Relaxed structures: R-3m NaYS2(10-14) on F-43m GaAs(100)

2 cells of NaYS2(10-14) on 4 of GaAs(100), with [20-2-1] along [01-1]; the film is strained by +0.9% and +0.0% in the plane and +0.1% along its normal. The learned potential PET-MAD placed the film on the substrate, for up to three pairs of terminations. DFT then relaxed up to 6 Å on each side of the interface, with the rest of the substrate held and the rest of the film rigid, and the same atoms of each slab alone.

The interface (32 As, 32 Ga, 14 Na, 28 S and 14 Y atoms), relaxed in r2SCAN+rVV10:
120
Lattice="0 7.9899 0 -7.9899 0 0 0 0 53.76" pbc="T T F"
Ga 0.001 -0.001 6.918
Ga -3.994 3.994 6.918
As -3.998 1.708 7.013
As -0.006 2.286 7.013
As -0.003 5.703 7.013
As -4.001 6.281 7.013
Ga -5.996 1.995 8.521
Ga -2.002 1.996 8.52
Ga -5.997 5.991 8.52
Ga -2.001 5.99 8.521
As -5.991 3.991 9.967
As -2 3.992 9.968
As -5.995 7.987 9.968
As -1.996 7.986 9.967
Ga -3.995 0 11.376
Ga 0 0 11.376
Ga -3.995 3.995 11.376
Ga 0 3.995 11.376
As -3.995 1.998 12.788
As 0 1.998 12.788
As -3.995 5.992 12.788
As 0 5.992 12.788
Ga -5.992 1.998 14.2
Ga -1.998 1.998 14.2
Ga -5.992 5.992 14.2
Ga -1.998 5.992 14.2
As -5.992 0 15.613
As -1.998 0 15.613
As -5.992 3.995 15.613
As -1.998 3.995 15.613
Ga -3.995 0 17.025
Ga 0 0 17.025
Ga -3.995 3.995 17.025
Ga 0 3.995 17.025
As -3.995 1.998 18.438
As 0 1.998 18.438
As -3.995 5.992 18.438
As 0 5.992 18.438
Ga -5.992 1.998 19.85
Ga -1.998 1.998 19.85
Ga -5.992 5.992 19.85
Ga -1.998 5.992 19.85
As -5.992 0 21.263
As -1.998 0 21.263
As -5.992 3.995 21.263
As -1.998 3.995 21.263
Ga -3.995 0.013 22.665
Ga 0 0.015 22.688
Ga -3.995 3.983 22.682
Ga 0 3.98 22.682
As -3.996 1.987 24.096
As -0.001 2.001 24.12
As -3.995 6.005 24.064
As -0.001 5.987 24.079
Ga -5.978 1.936 25.537
Ga -2.014 1.935 25.537
Ga -5.981 6.047 25.497
Ga -2.011 6.047 25.497
As -5.731 3.995 26.925
As -2.262 3.995 26.924
As -6.252 7.977 27.016
As -1.74 7.976 27.017
Ga -0.002 4.415 27.482
Ga -3.996 7.562 27.684
S -0.002 5.812 29.556
S -3.997 6.122 29.716
Na -6.168 0.109 29.949
Na -1.827 0.11 29.949
Y -5.915 4.094 29.887
Y -2.079 4.094 29.887
S -3.997 2.171 29.987
S -0.002 2.281 29.972
S -5.97 4.085 32.616
S -2.025 4.085 32.616
Y -3.997 2.161 32.697
Y -0.002 2.213 32.693
Na -0.002 6.141 32.697
Na -3.997 6.211 32.67
S -6.02 0.289 32.772
S -1.974 0.289 32.772
S -3.997 2.115 35.44
S -0.003 2.115 35.44
Y -5.995 0.225 35.511
Y -2 0.225 35.511
Na -5.995 4.22 35.511
Na -2 4.22 35.511
S -3.997 6.324 35.583
S -0.003 6.324 35.583
S -5.995 0.155 38.253
S -2 0.155 38.253
Na -3.997 2.259 38.325
Na -0.002 2.259 38.325
Y -3.997 6.254 38.325
Y -0.002 6.254 38.325
S -5.995 4.364 38.396
S -2 4.364 38.396
Na -5.995 0.299 41.138
Na -2 0.299 41.138
Y -5.995 4.294 41.138
Y -2 4.294 41.138
S -3.997 6.184 41.067
S -0.003 6.184 41.067
S -3.997 2.404 41.21
S -0.003 2.404 41.21
S -5.996 4.232 43.877
S -2.001 4.232 43.877
S -5.995 0.451 43.969
S -2 0.451 43.969
Y -3.997 2.363 43.967
Y -0.002 2.363 43.967
Na -3.999 6.321 43.976
Na -0.004 6.321 43.976
Y -5.993 0.278 46.606
Y -1.998 0.278 46.606
S -3.997 2.2 46.694
S -0.002 2.2 46.694
Na -5.991 4.401 46.77
Na -1.996 4.401 46.77
S -3.995 6.505 46.886
S 0 6.505 46.886

The strained slab of R-3m NaYS2(10-14) alone (14 Na, 28 S and 14 Y atoms), relaxed in r2SCAN+rVV10:
56
Lattice="0 7.9899 0 -7.9899 0 0 0 0 30.24" pbc="T T F"
S -3.998 6.006 6.563
S -0.001 6.005 6.56
Na -5.997 0.11 6.668
Na -1.993 0.111 6.668
S -3.996 2.326 6.745
S -0.001 2.325 6.745
Y -5.995 4.244 6.841
Y -2.001 4.245 6.842
Y -3.998 2.151 9.473
Y -0.003 2.151 9.474
S -5.997 4.065 9.475
S -2.001 4.064 9.477
Na -3.998 6.187 9.466
Na -0.003 6.186 9.467
S -5.996 0.287 9.564
S -1.999 0.287 9.564
S -3.999 2.114 12.234
S -0.004 2.114 12.234
Y -5.996 0.224 12.305
Y -2.001 0.224 12.305
Na -5.996 4.219 12.305
Na -2.001 4.219 12.305
S -3.999 6.323 12.377
S -0.004 6.323 12.377
S -5.996 0.154 15.047
S -2.001 0.154 15.047
Na -3.998 2.258 15.119
Na -0.004 2.258 15.119
Y -3.998 6.253 15.119
Y -0.004 6.253 15.119
S -5.996 4.363 15.19
S -2.001 4.363 15.19
Na -5.996 0.298 17.932
Na -2.001 0.298 17.932
Y -5.996 4.293 17.932
Y -2.001 4.293 17.932
S -3.999 6.183 17.861
S -0.004 6.183 17.861
S -3.999 2.402 18.004
S -0.004 2.402 18.004
S -5.997 4.231 20.671
S -2.002 4.231 20.671
S -5.996 0.45 20.763
S -2.001 0.45 20.763
Y -3.998 2.362 20.761
Y -0.004 2.362 20.761
Na -4 6.32 20.77
Na -0.005 6.32 20.77
Y -5.994 0.277 23.4
Y -1.999 0.277 23.4
S -3.998 2.198 23.489
S -0.004 2.198 23.489
Na -5.992 4.4 23.564
Na -1.998 4.4 23.564
S -3.996 6.504 23.68
S -0.001 6.504 23.68

The interface (32 As, 32 Ga, 14 Na, 28 S and 14 Y atoms), relaxed in r2SCAN+rVV10:
120
Lattice="0 7.9899 0 -7.9899 0 0 0 0 56" pbc="T T F"
As -3.993 1.977 7.122
As -7.988 5.972 7.122
Ga -5.493 1.994 8.907
Ga -2.501 1.994 8.914
Ga -6.496 5.989 8.914
Ga -1.498 5.989 8.907
As -5.992 3.991 10.235
As -1.999 3.994 10.233
As -5.993 7.989 10.233
As -1.997 7.986 10.235
Ga 0 0.022 11.667
Ga -3.995 4.017 11.667
Ga -0.001 3.974 11.666
Ga -3.996 7.969 11.666
As -3.995 1.998 13.082
As 0 1.998 13.082
As -3.995 5.992 13.082
As 0 5.992 13.082
Ga -5.992 1.998 14.494
Ga -1.998 1.998 14.494
Ga -5.992 5.992 14.494
Ga -1.998 5.992 14.494
As -5.992 0 15.906
As -1.998 0 15.906
As -5.992 3.995 15.906
As -1.998 3.995 15.906
Ga -3.995 0 17.319
Ga 0 0 17.319
Ga -3.995 3.995 17.319
Ga 0 3.995 17.319
As -3.995 1.998 18.731
As 0 1.998 18.731
As -3.995 5.992 18.731
As 0 5.992 18.731
Ga -5.992 1.998 20.144
Ga -1.998 1.998 20.144
Ga -5.992 5.992 20.144
Ga -1.998 5.992 20.144
As -5.992 0 21.556
As -1.998 0 21.556
As -5.992 3.995 21.556
As -1.998 3.995 21.556
Ga -3.995 0 22.968
Ga 0 0 22.968
Ga -3.995 3.995 22.968
Ga 0 3.995 22.968
As -4.029 6.005 24.332
As -7.953 2.012 24.358
As -3.995 1.988 24.438
As -0.001 5.98 24.412
Ga -2.081 5.929 25.749
Ga -1.915 2.101 25.788
Ga -5.945 6.057 25.823
Ga -6.04 2.043 25.871
As -1.964 7.969 27.073
As -5.856 4.08 27.245
As -6.126 0.022 27.332
As -2.018 4.024 27.285
Ga -4.02 0.748 28.325
Ga -7.912 4.496 28.474
Ga -0.154 7.014 28.543
Ga -3.953 3.18 28.645
As -2.597 7.449 29.738
As -7.703 2.593 29.964
S -3.746 3.395 31.091
Y -1.694 1.477 31.706
Y -5.732 1.571 31.841
Na -5.695 5.515 31.787
Na -1.709 5.472 31.806
S -7.624 7.611 31.983
S -3.777 7.619 32.049
S -7.733 3.465 32.096
S -1.719 1.522 34.536
S -5.67 1.555 34.574
Y -7.691 7.63 34.675
Y -3.683 7.637 34.728
Na -7.702 3.596 34.827
Na -3.683 3.632 34.75
S -5.688 5.728 34.788
S -1.7 5.727 34.775
S -7.689 7.573 37.45
S -3.694 7.573 37.45
Na -5.691 1.688 37.521
Na -1.696 1.688 37.521
Y -5.691 5.683 37.521
Y -1.696 5.683 37.521
S -7.689 3.793 37.593
S -3.694 3.793 37.593
Y -7.689 3.723 40.334
Y -3.694 3.723 40.334
S -5.691 5.613 40.263
S -1.696 5.613 40.263
Na -7.689 7.717 40.335
Na -3.694 7.717 40.335
S -5.691 1.832 40.406
S -1.696 1.832 40.406
Y -5.691 1.762 43.148
Y -1.696 1.762 43.148
S -7.689 3.652 43.076
S -3.694 3.652 43.076
Na -5.691 5.757 43.148
Na -1.696 5.757 43.148
S -7.689 7.862 43.22
S -3.694 7.862 43.22
S -5.693 1.7 45.887
S -1.698 1.7 45.887
Na -7.69 3.789 45.986
Na -3.695 3.789 45.986
S -5.691 5.909 45.979
S -1.696 5.909 45.979
Y -7.689 7.821 45.977
Y -3.694 7.821 45.977
Y -5.69 5.736 48.616
Y -1.695 5.736 48.616
S -7.689 7.658 48.704
S -3.694 7.658 48.704
Na -5.688 1.869 48.78
Na -1.693 1.869 48.78
S -7.686 3.973 48.896
S -3.691 3.973 48.896
